Relaxed structures from a DFT study of these cases:
- (cyclopentadienyl)tris(dimethylamido)hafnium adsorbed on a full inhibitor layer of methanethiol (bound by MeSH → CH3S* + ½ H2; 6.3 per nm²) on bare Ru(0001)
- the reaction HfCp(NMe2)3 → C11H22HfN3* + H* (by C-H scission; HfCp(NMe2)3 = (cyclopentadienyl)tris(dimethylamido)hafnium) at a full inhibitor layer of methanethiol (bound by MeSH → CH3S* + ½ H2; 6.3 per nm²) on bare Ru(0001)
- the reaction [CH3S]* + HfCp(NMe2)3 → NMe2* + [CH3S]Hf(C5H5)(NMe2)2 (HfCp(NMe2)3 = (cyclopentadienyl)tris(dimethylamido)hafnium) at a full inhibitor layer of methanethiol (bound by MeSH → CH3S* + ½ H2; 6.3 per nm²) on bare Ru(0001)
- the reaction HfCp(NMe2)3 → Hf(C5H5)(NMe2)2* + NMe2* (HfCp(NMe2)3 = (cyclopentadienyl)tris(dimethylamido)hafnium) at a full inhibitor layer of methanethiol (bound by MeSH → CH3S* + ½ H2; 6.3 per nm²) on bare Ru(0001)
- (cyclopentadienyl)tris(dimethylamido)hafnium adsorbed on a full inhibitor layer of methanethiol (bound by MeSH → CH3S* + ½ H2; 6.3 per nm²), less one molecule per cell, on bare Ru(0001)
- the reaction HfCp(NMe2)3 → C11H22HfN3* + H* (by C-H scission; HfCp(NMe2)3 = (cyclopentadienyl)tris(dimethylamido)hafnium) at a full inhibitor layer of methanethiol (bound by MeSH → CH3S* + ½ H2; 6.3 per nm²), less one molecule per cell, on bare Ru(0001)
- the reaction HfCp(NMe2)3 → Hf(C5H5)(NMe2)2* + NMe2* (HfCp(NMe2)3 = (cyclopentadienyl)tris(dimethylamido)hafnium) at a full inhibitor layer of methanethiol (bound by MeSH → CH3S* + ½ H2; 6.3 per nm²), less one molecule per cell, on bare Ru(0001)
- the reaction [CH3S]* + HfCp(NMe2)3 → NMe2* + [CH3S]Hf(C5H5)(NMe2)2 (HfCp(NMe2)3 = (cyclopentadienyl)tris(dimethylamido)hafnium) at a full inhibitor layer of methanethiol (bound by MeSH → CH3S* + ½ H2; 6.3 per nm²), less one molecule per cell, on bare Ru(0001)

They can include metastable forms and reference structures, such as a clean host or a free molecule. Learned potentials proposed many of the starting structures, and made any amorphous part.

A slab (C21H53HfN3Ru100S10), relaxed in r2SCAN+rVV10 with the first 50 atoms held:
188
Lattice="13.485 0 0 -6.7425 11.6784 0 0 0 30" pbc="T T F"
Ru 0 1.557 6
Ru 2.697 1.557 6
Ru 5.394 1.557 6
Ru 8.091 1.557 6
Ru 10.788 1.557 6
Ru -1.349 3.893 6
Ru 1.348 3.893 6
Ru 4.045 3.893 6
Ru 6.742 3.893 6
Ru 9.439 3.893 6
Ru -2.697 6.229 6
Ru 0 6.229 6
Ru 2.697 6.229 6
Ru 5.394 6.229 6
Ru 8.091 6.229 6
Ru -4.046 8.564 6
Ru -1.349 8.564 6
Ru 1.348 8.564 6
Ru 4.045 8.564 6
Ru 6.742 8.564 6
Ru -5.394 10.9 6
Ru -2.697 10.9 6
Ru 0 10.9 6
Ru 2.697 10.9 6
Ru 5.394 10.9 6
Ru 1.348 0.779 8.126
Ru 4.045 0.779 8.126
Ru 6.742 0.779 8.126
Ru 9.439 0.779 8.126
Ru 12.136 0.779 8.126
Ru 0 3.114 8.126
Ru 2.697 3.114 8.126
Ru 5.394 3.114 8.126
Ru 8.091 3.114 8.126
Ru 10.788 3.114 8.126
Ru -1.349 5.45 8.126
Ru 1.348 5.45 8.126
Ru 4.045 5.45 8.126
Ru 6.742 5.45 8.126
Ru 9.439 5.45 8.126
Ru -2.697 7.786 8.126
Ru 0 7.786 8.126
Ru 2.697 7.786 8.126
Ru 5.394 7.786 8.126
Ru 8.091 7.786 8.126
Ru -4.046 10.121 8.126
Ru -1.349 10.121 8.126
Ru 1.348 10.121 8.126
Ru 4.045 10.121 8.126
Ru 6.742 10.121 8.126
Ru 10.788 1.547 10.24
Ru 2.697 1.556 10.23
Ru 5.4 1.555 10.238
Ru -1.342 3.889 10.244
Ru 4.049 3.887 10.233
Ru 9.44 3.893 10.23
Ru -2.694 6.221 10.233
Ru 2.695 6.226 10.229
Ru 5.4 6.225 10.234
Ru 8.075 6.245 10.246
Ru -4.045 8.563 10.23
Ru -1.342 8.562 10.237
Ru 4.049 8.558 10.237
Ru -5.411 10.914 10.249
Ru -2.693 10.894 10.235
Ru 2.695 10.898 10.234
Ru 5.402 10.898 10.235
Ru 0 1.56 10.263
Ru 8.081 1.568 10.262
Ru 1.329 3.908 10.255
Ru 6.75 3.895 10.264
Ru 0.003 6.23 10.261
Ru 1.333 8.58 10.25
Ru 6.747 8.566 10.259
Ru 0.003 10.902 10.257
Ru 1.345 0.767 12.319
Ru 4.033 0.796 12.285
Ru 9.431 0.781 12.308
Ru 12.158 0.814 12.328
Ru 2.688 3.122 12.284
Ru 8.091 3.107 12.323
Ru 10.783 3.131 12.285
Ru 5.419 3.154 12.326
Ru 1.345 5.439 12.329
Ru 6.715 5.429 12.349
Ru 9.43 5.446 12.281
Ru -1.323 5.491 12.333
Ru 4.035 5.465 12.279
Ru -2.707 7.8 12.281
Ru -0.028 7.773 12.348
Ru 2.69 7.791 12.293
Ru 5.423 7.818 12.325
Ru 8.091 7.773 12.321
Ru -4.054 10.123 12.286
Ru 1.349 10.107 12.331
Ru 4.036 10.133 12.28
Ru 6.715 10.096 12.349
Ru -1.32 10.161 12.33
Ru 6.71 0.762 12.35
Ru -0.029 3.086 12.364
S 2.764 1.639 14.017
S 9.579 4.001 14.048
S 2.773 6.283 14.023
S -3.953 8.647 14.028
S 2.747 10.887 14.034
S -0.971 1.987 14.339
S 5.762 4.393 14.299
S -0.99 6.765 14.292
S 5.793 9.027 14.301
S -1.032 11.439 14.292
H 0.545 0.18 15.064
H 7.288 2.667 15.158
H 7.31 7.307 15.214
H 0.514 5.074 15.269
H 0.491 9.799 15.311
C 0.004 0.99 15.548
C 6.782 3.538 15.569
C -0.016 5.956 15.626
C 6.783 8.177 15.604
C -0.044 10.685 15.647
C 3.342 1.763 15.747
H 4.408 1.975 15.705
C 10.274 4.447 15.683
H -3.066 5.526 15.683
H 4.432 6.478 15.724
C -3.331 8.835 15.74
H -2.244 8.822 15.683
C 3.25 10.479 15.742
H -2.257 3.927 15.779
C 3.362 6.277 15.755
H 3.213 9.393 15.828
H 4.276 10.821 15.863
H 7.503 4.246 15.977
H 0.676 6.686 16.043
H 7.484 8.893 16.032
H 0.644 11.438 16.023
H 0.688 1.648 16.082
H -3.698 9.784 16.131
H 3.166 0.809 16.243
H 2.795 2.567 16.237
H 3.18 5.287 16.174
H 12.759 0.582 16.251
H 2.828 7.041 16.318
H -3.692 8 16.341
H 6.087 3.241 16.359
H -0.748 5.677 16.386
H 6.067 7.877 16.372
H -0.756 10.428 16.434
H 9.586 4.142 16.471
H 2.589 10.965 16.453
H 10.67 1.824 16.668
H 8.064 2.126 17.189
H 8.567 6.249 17.516
C 10.171 1.534 17.584
H -0.867 2.616 17.589
C 8.791 1.678 17.849
H -0.017 4.149 17.765
H 6.736 4.819 18.218
C -0.531 3.35 18.317
H -3.341 6.121 18.317
C 9.066 6.05 18.479
C 10.766 0.904 18.706
H 11.813 0.661 18.815
H 0.224 2.875 18.966
N 8.708 4.747 18.998
C 8.536 1.159 19.141
N -1.641 3.871 19.084
C 7.273 4.638 19.162
H 8.766 6.855 19.167
H -0.824 5.815 19.274
Hf 9.958 3.207 19.495
H 6.99 3.644 19.522
H 7.579 1.13 19.641
C 9.759 0.673 19.666
C -1.203 4.994 19.901
H 6.895 5.369 19.894
H -2.023 5.387 20.507
H 9.896 0.23 20.641
H -0.392 4.705 20.588
N 9.926 3.319 21.537
H 11.59 2.039 21.663
H 8.321 4.641 21.793
C 10.868 2.544 22.313
C 9.013 4.044 22.388
H 10.374 1.774 22.928
H 11.444 3.185 22.998
H 8.419 3.371 23.028
H 9.552 4.728 23.063

A slab (C21H53HfN3Ru100S10), relaxed in r2SCAN+rVV10 with the first 50 atoms held:
188
Lattice="13.485 0 0 -6.7425 11.6784 0 0 0 30" pbc="T T F"
Ru 0 1.557 6
Ru 2.697 1.557 6
Ru 5.394 1.557 6
Ru 8.091 1.557 6
Ru 10.788 1.557 6
Ru -1.349 3.893 6
Ru 1.348 3.893 6
Ru 4.045 3.893 6
Ru 6.742 3.893 6
Ru 9.439 3.893 6
Ru -2.697 6.229 6
Ru 0 6.229 6
Ru 2.697 6.229 6
Ru 5.394 6.229 6
Ru 8.091 6.229 6
Ru -4.046 8.564 6
Ru -1.349 8.564 6
Ru 1.348 8.564 6
Ru 4.045 8.564 6
Ru 6.742 8.564 6
Ru -5.394 10.9 6
Ru -2.697 10.9 6
Ru 0 10.9 6
Ru 2.697 10.9 6
Ru 5.394 10.9 6
Ru 1.348 0.779 8.126
Ru 4.045 0.779 8.126
Ru 6.742 0.779 8.126
Ru 9.439 0.779 8.126
Ru 12.136 0.779 8.126
Ru 0 3.114 8.126
Ru 2.697 3.114 8.126
Ru 5.394 3.114 8.126
Ru 8.091 3.114 8.126
Ru 10.788 3.114 8.126
Ru -1.349 5.45 8.126
Ru 1.348 5.45 8.126
Ru 4.045 5.45 8.126
Ru 6.742 5.45 8.126
Ru 9.439 5.45 8.126
Ru -2.697 7.786 8.126
Ru 0 7.786 8.126
Ru 2.697 7.786 8.126
Ru 5.394 7.786 8.126
Ru 8.091 7.786 8.126
Ru -4.046 10.121 8.126
Ru -1.349 10.121 8.126
Ru 1.348 10.121 8.126
Ru 4.045 10.121 8.126
Ru 6.742 10.121 8.126
Ru 2.698 1.554 10.231
Ru 5.4 1.554 10.239
Ru 8.075 1.572 10.249
Ru 10.79 1.551 10.234
Ru -1.343 3.889 10.24
Ru 4.048 3.887 10.234
Ru 9.441 3.89 10.229
Ru -2.694 6.223 10.233
Ru 2.697 6.226 10.23
Ru 5.4 6.225 10.239
Ru 8.074 6.245 10.247
Ru -4.045 8.561 10.23
Ru -1.342 8.561 10.239
Ru 4.048 8.559 10.235
Ru -2.694 10.894 10.235
Ru 2.698 10.897 10.232
Ru 5.399 10.897 10.24
Ru 0.004 1.558 10.263
Ru 1.332 3.908 10.252
Ru 6.747 3.895 10.262
Ru 0.005 6.23 10.262
Ru 1.333 8.58 10.252
Ru 6.747 8.566 10.262
Ru -5.409 10.915 10.251
Ru 0.005 10.902 10.263
Ru 1.349 0.766 12.324
Ru 4.038 0.792 12.284
Ru 9.429 0.778 12.285
Ru 12.162 0.815 12.329
Ru 2.689 3.116 12.286
Ru 8.09 3.101 12.32
Ru 10.779 3.129 12.285
Ru 5.416 3.153 12.325
Ru 1.348 5.439 12.324
Ru 9.429 5.449 12.279
Ru -1.323 5.485 12.328
Ru 4.037 5.464 12.283
Ru -2.705 7.797 12.283
Ru 2.689 7.788 12.285
Ru 5.421 7.822 12.329
Ru 8.09 7.771 12.324
Ru -4.053 10.122 12.286
Ru 1.347 10.109 12.325
Ru 4.036 10.137 12.287
Ru -1.323 10.156 12.327
Ru 6.716 0.756 12.354
Ru -0.029 3.092 12.355
Ru 6.717 5.428 12.352
Ru -0.028 7.763 12.354
Ru 6.715 10.101 12.353
S 2.786 1.633 14.027
S 9.537 3.989 14.031
S 2.788 6.308 14.025
S -3.96 8.635 14.023
S 2.797 10.992 14.041
S -0.98 2.042 14.308
S 5.764 4.384 14.302
S -0.977 6.715 14.305
S 5.758 9.061 14.299
S -0.976 11.381 14.303
H 7.328 2.668 15.118
H 0.603 0.381 15.217
H 0.578 5.027 15.213
H 7.294 7.374 15.221
H 0.573 9.693 15.223
C 0.009 1.202 15.616
C 6.733 3.464 15.563
C 0.009 5.865 15.61
C 6.751 8.233 15.61
C 0.001 10.532 15.614
H 4.43 1.479 15.748
C 10.203 4.263 15.708
H 4.473 6.413 15.706
C 3.387 6.475 15.746
H -2.29 8.658 15.722
C 3.458 11.232 15.733
C 3.378 1.768 15.756
H 11.126 3.686 15.77
H 10.399 5.33 15.805
C -3.373 8.762 15.753
H 4.399 10.681 15.782
H 10.365 0.624 15.865
H 7.438 8.961 16.042
H 0.645 1.946 16.094
H 3.246 2.801 16.079
H 7.362 4.16 16.118
H 0.669 6.596 16.077
H 3.054 7.438 16.132
H -3.672 9.734 16.145
H 0.653 11.266 16.084
H 5.989 3.043 16.239
H 12.77 0.824 16.341
H -0.718 5.514 16.345
H 2.983 5.654 16.339
H -3.816 7.953 16.332
H -0.729 10.188 16.349
H 2.802 1.085 16.38
H 6.037 7.916 16.374
H 9.48 3.931 16.454
H 2.741 10.85 16.457
H 8.399 1.665 16.98
H 8.165 6.134 17.049
H 11.107 2.269 17.839
H 5.925 5.22 17.782
C 8.173 1.441 18.013
H -1.338 3.683 17.985
H 9.556 5.864 18.119
C 8.476 6.021 18.101
H 6.064 2.139 18.213
C 11.566 2.947 18.56
H 8.256 6.98 18.598
C 6.94 1.7 18.665
H 10.062 0.539 18.776
N 7.793 4.926 18.753
C 6.363 5.164 18.792
C 9.045 0.851 18.956
H -1.198 2.373 19.164
H 5.846 4.37 19.339
H 6.131 6.113 19.3
N 10.57 3.597 19.383
H -1.784 5.375 19.584
Hf 8.574 3.28 19.682
C 7.059 1.276 20.009
C 8.362 0.754 20.187
C -2.285 4.617 20.206
H 6.295 1.353 20.768
H 10.466 5.133 20.83
H -1.524 4.189 20.875
H 8.771 0.35 21.101
H 8.121 5.841 21.142
N 8.16 3.79 21.632
C 8.03 5.188 22.011
H 7.055 5.383 22.482
H 8.057 1.906 22.569
H 8.8 5.481 22.742
C 7.984 2.965 22.808
H 7.003 3.14 23.277
H 8.744 3.186 23.572

A slab (C10H30Ru100S10), relaxed in r2SCAN+rVV10 with the first 50 atoms held:
150
Lattice="13.485 0 0 -6.7425 11.6784 0 0 0 25" pbc="T T F"
Ru 0 1.557 6
Ru 2.697 1.557 6
Ru 5.394 1.557 6
Ru 8.091 1.557 6
Ru 10.788 1.557 6
Ru -1.349 3.893 6
Ru 1.348 3.893 6
Ru 4.045 3.893 6
Ru 6.742 3.893 6
Ru 9.439 3.893 6
Ru -2.697 6.229 6
Ru 0 6.229 6
Ru 2.697 6.229 6
Ru 5.394 6.229 6
Ru 8.091 6.229 6
Ru -4.046 8.564 6
Ru -1.349 8.564 6
Ru 1.348 8.564 6
Ru 4.045 8.564 6
Ru 6.742 8.564 6
Ru -5.394 10.9 6
Ru -2.697 10.9 6
Ru 0 10.9 6
Ru 2.697 10.9 6
Ru 5.394 10.9 6
Ru 1.348 0.779 8.126
Ru 4.045 0.779 8.126
Ru 6.742 0.779 8.126
Ru 9.439 0.779 8.126
Ru 12.136 0.779 8.126
Ru 0 3.114 8.126
Ru 2.697 3.114 8.126
Ru 5.394 3.114 8.126
Ru 8.091 3.114 8.126
Ru 10.788 3.114 8.126
Ru -1.349 5.45 8.126
Ru 1.348 5.45 8.126
Ru 4.045 5.45 8.126
Ru 6.742 5.45 8.126
Ru 9.439 5.45 8.126
Ru -2.697 7.786 8.126
Ru 0 7.786 8.126
Ru 2.697 7.786 8.126
Ru 5.394 7.786 8.126
Ru 8.091 7.786 8.126
Ru -4.046 10.121 8.126
Ru -1.349 10.121 8.126
Ru 1.348 10.121 8.126
Ru 4.045 10.121 8.126
Ru 6.742 10.121 8.126
Ru 5.405 1.546 10.229
Ru 0.002 1.561 10.245
Ru 2.701 1.553 10.214
Ru 4.058 3.888 10.224
Ru 6.75 3.898 10.249
Ru 9.436 3.896 10.225
Ru -2.694 6.221 10.236
Ru 2.69 6.23 10.223
Ru -4.045 8.554 10.21
Ru -1.339 8.561 10.23
Ru 1.335 8.573 10.249
Ru 4.042 8.566 10.233
Ru -5.412 10.903 10.236
Ru -2.693 10.901 10.232
Ru 2.703 10.908 10.233
Ru 5.406 10.893 10.22
Ru 8.099 1.572 10.269
Ru 10.791 1.568 10.267
Ru -1.371 3.882 10.269
Ru 1.339 3.906 10.256
Ru 0.003 6.229 10.266
Ru 5.415 6.219 10.255
Ru 8.058 6.254 10.282
Ru 6.764 8.561 10.265
Ru 0.008 10.9 10.254
Ru 6.718 0.741 12.348
Ru 1.332 0.758 12.313
Ru 4.031 0.795 12.283
Ru 9.424 0.763 12.325
Ru 12.187 0.783 12.318
Ru -0.002 3.142 12.274
Ru 2.696 3.118 12.277
Ru 5.418 3.113 12.288
Ru 8.098 3.1 12.326
Ru 1.353 5.438 12.333
Ru 4.022 5.435 12.269
Ru -1.313 5.493 12.347
Ru 9.456 5.456 12.285
Ru -2.689 7.8 12.272
Ru 2.698 7.791 12.288
Ru 5.383 7.845 12.309
Ru 1.362 10.096 12.316
Ru 4.088 10.109 12.291
Ru -4.06 10.152 12.262
Ru -1.312 10.156 12.317
Ru 6.711 10.178 12.284
Ru -0.037 7.767 12.354
Ru 10.853 3.099 12.549
Ru 8.08 7.822 12.533
Ru 6.673 5.355 12.653
S 2.69 1.591 14.002
S 9.406 4.07 14.032
S 2.81 6.279 14.016
S -3.855 8.735 13.982
S 2.801 10.844 14.02
S 6.62 7.108 14.083
S 11.727 1.828 14.324
S -1.022 6.791 14.321
S -0.993 11.379 14.306
S 5.681 3.995 14.407
H 0.302 3.235 14.592
H 7.439 2.365 15.016
C -0.382 2.648 15.219
H 0.569 9.697 15.193
H 0.734 5.395 15.365
C 6.692 2.959 15.54
C 0.026 10.549 15.596
H 0.187 1.856 15.706
C 0.025 6.151 15.691
C 3.399 6.383 15.747
H 4.3 6.994 15.729
C 3.474 10.56 15.705
H 4.472 10.997 15.718
C 3.102 1.565 15.786
C 9.92 4.216 15.786
H -2.668 4.835 15.793
C 7.048 6.907 15.847
C -3.643 8.797 15.79
H 3.852 0.783 15.923
H 8.092 6.606 15.901
H 3.521 9.481 15.85
H 5.981 2.293 16.032
H 3.514 2.542 16.04
H -0.824 3.31 15.964
H -2.81 9.479 15.96
H 0.712 11.285 16.015
H 3.63 5.374 16.089
H 0.548 7.004 16.123
H 10.118 3.218 16.175
H 6.399 6.129 16.249
H -3.393 7.801 16.153
H -4.555 9.183 16.243
H 7.159 3.604 16.287
H 9.117 4.695 16.344
H 2.204 1.36 16.366
H -0.654 5.738 16.44
H 2.634 6.846 16.366
H 6.884 7.854 16.36
H -0.668 10.222 16.374
H 2.833 11.03 16.45

A slab (C21H53HfN3Ru100S10), relaxed in r2SCAN+rVV10 with the first 50 atoms held:
188
Lattice="13.485 0 0 -6.7425 11.6784 0 0 0 30" pbc="T T F"
Ru 0 1.557 6
Ru 2.697 1.557 6
Ru 5.394 1.557 6
Ru 8.091 1.557 6
Ru 10.788 1.557 6
Ru -1.349 3.893 6
Ru 1.348 3.893 6
Ru 4.045 3.893 6
Ru 6.742 3.893 6
Ru 9.439 3.893 6
Ru -2.697 6.229 6
Ru 0 6.229 6
Ru 2.697 6.229 6
Ru 5.394 6.229 6
Ru 8.091 6.229 6
Ru -4.046 8.564 6
Ru -1.349 8.564 6
Ru 1.348 8.564 6
Ru 4.045 8.564 6
Ru 6.742 8.564 6
Ru -5.394 10.9 6
Ru -2.697 10.9 6
Ru 0 10.9 6
Ru 2.697 10.9 6
Ru 5.394 10.9 6
Ru 1.348 0.779 8.126
Ru 4.045 0.779 8.126
Ru 6.742 0.779 8.126
Ru 9.439 0.779 8.126
Ru 12.136 0.779 8.126
Ru 0 3.114 8.126
Ru 2.697 3.114 8.126
Ru 5.394 3.114 8.126
Ru 8.091 3.114 8.126
Ru 10.788 3.114 8.126
Ru -1.349 5.45 8.126
Ru 1.348 5.45 8.126
Ru 4.045 5.45 8.126
Ru 6.742 5.45 8.126
Ru 9.439 5.45 8.126
Ru -2.697 7.786 8.126
Ru 0 7.786 8.126
Ru 2.697 7.786 8.126
Ru 5.394 7.786 8.126
Ru 8.091 7.786 8.126
Ru -4.046 10.121 8.126
Ru -1.349 10.121 8.126
Ru 1.348 10.121 8.126
Ru 4.045 10.121 8.126
Ru 6.742 10.121 8.126
Ru 5.404 1.543 10.236
Ru 2.703 1.553 10.208
Ru 1.338 3.906 10.25
Ru 4.057 3.888 10.224
Ru 6.746 3.897 10.249
Ru 9.433 3.897 10.223
Ru -2.693 6.221 10.233
Ru 2.694 6.234 10.225
Ru -4.046 8.551 10.215
Ru -1.337 8.562 10.226
Ru 1.336 8.57 10.241
Ru 4.039 8.57 10.24
Ru 6.763 8.557 10.242
Ru -2.7 10.899 10.235
Ru 2.701 10.912 10.23
Ru 5.405 10.892 10.239
Ru 0.008 1.558 10.256
Ru 8.094 1.574 10.265
Ru 10.791 1.575 10.252
Ru -1.371 3.88 10.263
Ru 0.005 6.231 10.263
Ru 5.415 6.219 10.254
Ru 8.059 6.252 10.279
Ru -5.411 10.898 10.253
Ru 0.007 10.899 10.253
Ru 1.356 0.776 12.348
Ru 4.042 0.794 12.288
Ru 9.422 0.758 12.305
Ru 12.16 0.804 12.341
Ru 2.695 3.123 12.269
Ru 5.418 3.114 12.292
Ru 8.095 3.102 12.323
Ru 0.004 3.152 12.272
Ru 1.354 5.442 12.325
Ru 4.024 5.436 12.275
Ru -1.31 5.486 12.34
Ru 9.459 5.461 12.282
Ru -2.683 7.798 12.267
Ru -0.03 7.764 12.345
Ru 2.697 7.787 12.286
Ru 5.385 7.843 12.299
Ru -4.048 10.142 12.281
Ru 1.364 10.106 12.307
Ru 4.078 10.106 12.315
Ru 6.723 10.139 12.297
Ru -1.323 10.162 12.307
Ru 6.725 0.728 12.36
Ru 10.842 3.108 12.545
Ru 8.099 7.822 12.536
Ru 6.673 5.357 12.639
H 6.747 11.64 13.334
S 2.764 1.659 14.015
S 9.393 4.085 14.036
S 2.833 6.308 14.033
S -3.841 8.671 14.017
S 2.715 10.922 14.029
S 6.619 7.112 14.071
S 11.687 1.886 14.335
S -0.982 6.752 14.309
S 5.697 4.013 14.406
S -1.03 11.285 14.356
H 0.307 3.238 14.528
H -5.61 10.901 14.79
H 7.455 2.396 15.016
H 0.718 9.714 15.129
C -0.353 2.639 15.176
H 0.804 5.405 15.392
H 5.821 9.547 15.388
C 6.714 2.991 15.546
C -0.226 10.093 15.517
H 5.426 11.248 15.536
H 0.231 1.82 15.599
H 4.228 7.419 15.618
H -0.908 9.249 15.607
C 0.047 6.123 15.7
C 3.439 6.675 15.729
C 3.178 1.957 15.776
H 3.685 2.923 15.819
C 9.957 4.204 15.785
H -2.592 4.763 15.771
C 6.972 6.813 15.837
C -3.604 8.296 15.795
C 2.56 11.455 15.782
H 8.354 0.304 15.866
H 7.963 6.371 15.902
H -3.277 7.258 15.871
C -5.438 10.898 15.862
H 10.13 0.455 15.985
H -0.732 3.288 15.967
H 3.849 1.154 16.089
H 6.012 2.325 16.053
H -2.818 8.961 16.149
C 5.764 10.377 16.104
H 10.102 3.197 16.177
H 3.824 5.752 16.165
H 6.216 6.118 16.202
H 0.517 6.992 16.163
H -4.441 11.076 16.246
H 7.191 3.644 16.279
H 2.618 7.075 16.322
H -4.526 8.486 16.339
H 2.266 1.964 16.372
H 9.199 4.732 16.362
H -0.638 5.67 16.42
H 6.929 7.759 16.374
H 2.58 10.585 16.439
H -0.095 10.582 16.485
N 7.073 10.644 16.711
H 5.027 10.149 16.875
H 11.974 1.049 17.366
H -2.497 10.861 18.038
H 5.51 8.163 18.13
H -1.356 2.525 18.321
C 11.95 1.441 18.384
H 3.587 1.462 18.573
H 8.105 7.692 18.631
H -3.476 9.508 18.611
H 10.932 1.301 18.781
Hf -6.219 10.794 18.83
C -3.158 10.525 18.852
C 6.069 8.535 18.976
N -4.295 11.414 18.996
N 12.948 0.798 19.215
C 7.439 8.281 19.245
C 2.889 1.078 19.331
H 2.042 1.762 19.382
H -2.551 10.485 19.77
C 5.555 9.332 20.023
H 4.543 9.7 20.103
H 3.415 1.098 20.297
H -0.319 2.436 20.528
C 7.773 8.936 20.451
C -0.528 1.357 20.553
H -4.741 8.943 20.923
C 6.609 9.589 20.933
H 11.993 1.219 21.066
H 0.25 0.894 21.168
H 6.536 10.169 21.841
